Relaxed crystal structures

Nb2HgZn2Al2Si2 (I4/mmm), relaxed in r2SCAN:
{"group": "I4/mmm", "cell": {"a": 3.402, "c": 25.314}, "sites": [["Nb", "4e", 0, 0, 0.1212], ["Hg", "2a", 0, 0, 0], ["Zn", "4e", 0, 0, 0.2264], ["Al", "4e", 0, 0, 0.4358], ["Si", "4e", 0, 0, 0.3317]]}

Nb2HgZn2Al2Si2 (Cmcm), relaxed in r2SCAN:
{"group": "Cmcm", "cell": {"a": 3.68, "b": 43.159, "c": 3.673}, "sites": [["Nb", "4c", 0, 0.0303, 0.25], ["Si", "4c", 0, 0.4804, 0.25], ["Al", "4c", 0, 0.5801, 0.25], ["Al", "4c", 0, 0.9197, 0.25], ["Nb", "4c", 0, 0.3704, 0.25], ["Si", "4c", 0, 0.1355, 0.25], ["Zn", "4c", 0, 0.6812, 0.25], ["Zn", "4c", 0, 0.8189, 0.25], ["Hg", "4c", 0, 0.232, 0.25]]}

Nb2HgZn2Al2Si2 (P-1), relaxed in r2SCAN:
{"group": "P-1", "cell": {"a": 4.857, "b": 4.875, "c": 57.922, "alpha": 90.81, "beta": 89.82, "gamma": 61.07}, "sites": [["Nb", "2i", -0.0092, 0.267, 0.0192], ["Si", "2i", 0.331, 0.5925, 0.0184], ["Al", "2i", 0.6571, 0.921, 0.0201], ["Nb", "2i", 0.4967, 0.276, 0.0576], ["Si", "2i", 0.8307, 0.6062, 0.0577], ["Al", "2i", 0.1569, 0.9339, 0.0576], ["Nb", "2i", 0.4892, 0.779, 0.0961], ["Si", "2i", 0.8217, 0.1111, 0.096], ["Al", "2i", 0.1502, 0.4367, 0.096], ["Nb", "2i", -0.0151, 0.788, 0.1343], ["Si", "2i", 0.3158, 0.1208, 0.1344], ["Al", "2i", 0.6448, 0.4469, 0.1344], ["Nb", "2i", -0.0214, 0.296, 0.1729], ["Si", "2i", 0.3092, 0.6291, 0.1727], ["Al", "2i", 0.6385, 0.9548, 0.1726], ["Nb", "2i", 0.4729, 0.3055, 0.2108], ["Si", "2i", 0.8002, 0.6429, 0.2111], ["Al", "2i", 0.1341, 0.9622, 0.2112], ["Nb", "2i", 0.468, 0.8188, 0.2501], ["Si", "2i", 0.7967, 0.1542, 0.2493], ["Al", "2i", 0.1249, 0.481, 0.249], ["Nb", "2i", -0.047, 0.8325, 0.2872], ["Si", "2i", 0.2872, 0.173, 0.2881], ["Al", "2i", 0.6319, 0.4812, 0.2882], ["Zn", "2i", -0.0377, 0.1757, 0.3258], ["Zn", "2i", 0.2982, 0.4969, 0.3256], ["Zn", "2i", 0.6096, 0.8415, 0.3257], ["Zn", "2i", 0.281, 0.185, 0.3621], ["Zn", "2i", 0.6134, 0.5181, 0.3625], ["Zn", "2i", -0.053, 0.8572, 0.3647], ["Zn", "2i", 0.2864, 0.5054, 0.4002], ["Zn", "2i", 0.5967, 0.8577, 0.4002], ["Hg", "2i", -0.0656, 0.1991, 0.4102], ["Hg", "2i", 0.1734, 0.6262, 0.447], ["Hg", "2i", 0.5071, 0.9734, 0.4647], ["Hg", "2i", -0.1639, 0.3229, 0.4884]]}

NbZnAlSi (P4/nmm), relaxed in r2SCAN:
{"group": "P4/nmm", "origin": 1, "cell": {"a": 3.69, "c": 8.82}, "sites": [["Al", "2a", 0, 0, 0], ["Zn", "2b", 0, 0, 0.5], ["Nb", "2c", 0, 0.5, 0.2417], ["Si", "2c", 0, 0.5, 0.718]]}

Nb2HgZn2Al2Si2 (Cmcm), relaxed in r2SCAN:
{"group": "Cmcm", "cell": {"a": 3.659, "b": 172.87, "c": 3.695}, "sites": [["Nb", "4c", 0, 0.0076, 0.25], ["Si", "4c", 0, 0.4952, 0.25], ["Al", "4c", 0, 0.52, 0.25], ["Al", "4c", 0, 0.98, 0.25], ["Nb", "4c", 0, 0.4676, 0.25], ["Si", "4c", 0, 0.0337, 0.25], ["Zn", "4c", 0, 0.5454, 0.25], ["Al", "4c", 0, 0.9545, 0.25], ["Nb", "4c", 0, 0.0579, 0.25], ["Si", "4c", 0, 0.4408, 0.25], ["Al", "4c", 0, 0.571, 0.25], ["Zn", "4c", 0, 0.9291, 0.25], ["Nb", "4c", 0, 0.4165, 0.25], ["Si", "4c", 0, 0.0847, 0.25], ["Zn", "4c", 0, 0.5964, 0.25], ["Al", "4c", 0, 0.9034, 0.25], ["Nb", "4c", 0, 0.1091, 0.25], ["Si", "4c", 0, 0.3897, 0.25], ["Al", "4c", 0, 0.6221, 0.25], ["Zn", "4c", 0, 0.878, 0.25], ["Nb", "4c", 0, 0.3653, 0.25], ["Si", "4c", 0, 0.1358, 0.25], ["Zn", "4c", 0, 0.6475, 0.25], ["Al", "4c", 0, 0.8523, 0.25], ["Nb", "4c", 0, 0.1602, 0.25], ["Si", "4c", 0, 0.3385, 0.25], ["Al", "4c", 0, 0.6734, 0.25], ["Zn", "4c", 0, 0.8269, 0.25], ["Nb", "4c", 0, 0.3142, 0.25], ["Si", "4c", 0, 0.1876, 0.25], ["Zn", "4c", 0, 0.6986, 0.25], ["Zn", "4c", 0, 0.8013, 0.25], ["Hg", "4c", 0, 0.2114, 0.25], ["Hg", "4c", 0, 0.2791, 0.25], ["Hg", "4c", 0, 0.2326, 0.25], ["Hg", "4c", 0, 0.2558, 0.25]]}

Nb2HgZn2Al2Si2 (Amm2), relaxed in r2SCAN:
{"group": "Amm2", "cell": {"a": 3.687, "b": 3.679, "c": 174.306}, "sites": [["Zn", "2b", 0.5, 0, 0.0001], ["Zn", "2a", 0, 0, 0.5], ["Nb", "2b", 0.5, 0, 0.5124], ["Si", "2a", 0, 0, 0.0149], ["Si", "2a", 0, 0, 0.5247], ["Nb", "2b", 0.5, 0, 0.0274], ["Al", "2a", 0, 0, 0.0396], ["Al", "2b", 0.5, 0, 0.5397], ["Nb", "2a", 0, 0, 0.552], ["Si", "2b", 0.5, 0, 0.0546], ["Si", "2b", 0.5, 0, 0.5643], ["Nb", "2a", 0, 0, 0.0669], ["Al", "2b", 0.5, 0, 0.0792], ["Al", "2a", 0, 0, 0.5793], ["Nb", "2b", 0.5, 0, 0.5915], ["Si", "2a", 0, 0, 0.0941], ["Si", "2a", 0, 0, 0.6039], ["Nb", "2b", 0.5, 0, 0.1065], ["Al", "2a", 0, 0, 0.1188], ["Al", "2b", 0.5, 0, 0.6188], ["Nb", "2a", 0, 0, 0.6311], ["Si", "2b", 0.5, 0, 0.1337], ["Si", "2b", 0.5, 0, 0.6435], ["Nb", "2a", 0, 0, 0.1461], ["Al", "2b", 0.5, 0, 0.1583], ["Al", "2a", 0, 0, 0.6584], ["Nb", "2b", 0.5, 0, 0.6707], ["Si", "2a", 0, 0, 0.1733], ["Si", "2a", 0, 0, 0.683], ["Nb", "2b", 0.5, 0, 0.1856], ["Al", "2a", 0, 0, 0.1979], ["Al", "2b", 0.5, 0, 0.698], ["Nb", "2a", 0, 0, 0.7102], ["Si", "2b", 0.5, 0, 0.2128], ["Si", "2b", 0.5, 0, 0.7226], ["Nb", "2a", 0, 0, 0.2252], ["Al", "2b", 0.5, 0, 0.2375], ["Al", "2a", 0, 0, 0.7375], ["Nb", "2b", 0.5, 0, 0.7498], ["Si", "2a", 0, 0, 0.2524], ["Si", "2a", 0, 0, 0.7621], ["Nb", "2b", 0.5, 0, 0.2648], ["Al", "2a", 0, 0, 0.277], ["Al", "2b", 0.5, 0, 0.7771], ["Nb", "2a", 0, 0, 0.7894], ["Si", "2b", 0.5, 0, 0.2918], ["Si", "2b", 0.5, 0, 0.8015], ["Nb", "2a", 0, 0, 0.3044], ["Al", "2b", 0.5, 0, 0.3165], ["Al", "2a", 0, 0, 0.8166], ["Zn", "2a", 0, 0, 0.3289], ["Zn", "2b", 0.5, 0, 0.8279], ["Zn", "2b", 0.5, 0, 0.34], ["Zn", "2a", 0, 0, 0.84], ["Zn", "2a", 0, 0, 0.3513], ["Zn", "2b", 0.5, 0, 0.8516], ["Zn", "2b", 0.5, 0, 0.3629], ["Zn", "2a", 0, 0, 0.863], ["Hg", "2a", 0, 0, 0.3755], ["Hg", "2b", 0.5, 0, 0.8855], ["Hg", "2a", 0, 0, 0.397], ["Hg", "2b", 0.5, 0, 0.9084], ["Hg", "2a", 0, 0, 0.42], ["Hg", "2b", 0.5, 0, 0.9315], ["Hg", "2a", 0, 0, 0.4431], ["Hg", "2b", 0.5, 0, 0.9533], ["Zn", "2b", 0.5, 0, 0.466], ["Zn", "2a", 0, 0, 0.9657], ["Zn", "2a", 0, 0, 0.4773], ["Zn", "2b", 0.5, 0, 0.9775], ["Zn", "2b", 0.5, 0, 0.4887], ["Zn", "2a", 0, 0, 0.9888]]}

Nb2HgZn2Al2Si2 (P21/m), relaxed in r2SCAN:
{"group": "P2_1/m", "cell": {"a": 3.691, "b": 3.681, "c": 86.774, "beta": 90.22}, "sites": [["Nb", "2e", 0.0014, 0.25, 0.015], ["Nb", "2e", 0.016, 0.25, 0.174], ["Nb", "2e", 0.4795, 0.25, 0.7767], ["Nb", "2e", 0.4941, 0.25, 0.9356], ["Nb", "2e", 0.5087, 0.25, 0.0945], ["Nb", "2e", 0.5232, 0.25, 0.2534], ["Nb", "2e", 0.9719, 0.25, 0.6972], ["Nb", "2e", 0.9867, 0.25, 0.8561], ["Hg", "2e", 0.0132, 0.25, 0.4224], ["Hg", "2e", 0.536, 0.25, 0.5577], ["Hg", "2e", 0.7331, 0.25, 0.5114], ["Hg", "2e", 0.8078, 0.25, 0.4665], ["Zn", "2e", 0.0304, 0.25, 0.3284], ["Zn", "2e", 0.036, 0.25, 0.3738], ["Zn", "2e", 0.4629, 0.25, 0.6257], ["Zn", "2e", 0.4693, 0.25, 0.6715], ["Zn", "2e", 0.5337, 0.25, 0.3511], ["Zn", "2e", 0.5349, 0.25, 0.3975], ["Zn", "2e", 0.9631, 0.25, 0.6032], ["Zn", "2e", 0.9661, 0.25, 0.6487], ["Al", "2e", 0.011, 0.25, 0.1191], ["Al", "2e", 0.0256, 0.25, 0.2781], ["Al", "2e", 0.4744, 0.25, 0.7218], ["Al", "2e", 0.489, 0.25, 0.8807], ["Al", "2e", 0.5037, 0.25, 0.0396], ["Al", "2e", 0.5183, 0.25, 0.1985], ["Al", "2e", 0.9817, 0.25, 0.8013], ["Al", "2e", 0.9963, 0.25, 0.9602], ["Si", "2e", 0.0064, 0.25, 0.0697], ["Si", "2e", 0.021, 0.25, 0.2285], ["Si", "2e", 0.4845, 0.25, 0.8313], ["Si", "2e", 0.4991, 0.25, 0.9902], ["Si", "2e", 0.5137, 0.25, 0.1491], ["Si", "2e", 0.5283, 0.25, 0.3056], ["Si", "2e", 0.9773, 0.25, 0.752], ["Si", "2e", 0.9918, 0.25, 0.9108]]}

NbZnAlSi (Imm2), relaxed in r2SCAN:
{"group": "Imm2", "cell": {"a": 3.698, "b": 3.652, "c": 8.84}, "sites": [["Nb", "2a", 0, 0, 0], ["Si", "2a", 0, 0, 0.5228], ["Zn", "2b", 0, 0.5, 0.752], ["Al", "2b", 0, 0.5, 0.2551]]}

Nb2HgZn2Al2Si2 (Cmcm), relaxed in r2SCAN:
{"group": "Cmcm", "cell": {"a": 3.709, "b": 84.952, "c": 3.699}, "sites": [["Nb", "4c", 0, 0.0155, 0.25], ["Nb", "4c", 0, 0.436, 0.25], ["Nb", "4c", 0, 0.6442, 0.25], ["Nb", "4c", 0, 0.9042, 0.25], ["Hg", "4c", 0, 0.2386, 0.25], ["Hg", "4c", 0, 0.2805, 0.25], ["Zn", "4c", 0, 0.1708, 0.25], ["Zn", "4c", 0, 0.3297, 0.25], ["Zn", "4c", 0, 0.6939, 0.25], ["Zn", "4c", 0, 0.8066, 0.25], ["Al", "4c", 0, 0.0688, 0.25], ["Al", "4c", 0, 0.3797, 0.25], ["Al", "4c", 0, 0.8524, 0.25], ["Al", "4c", 0, 0.9597, 0.25], ["Si", "4c", 0, 0.1204, 0.25], ["Si", "4c", 0, 0.4903, 0.25], ["Si", "4c", 0, 0.5404, 0.25], ["Si", "4c", 0, 0.589, 0.25]]}
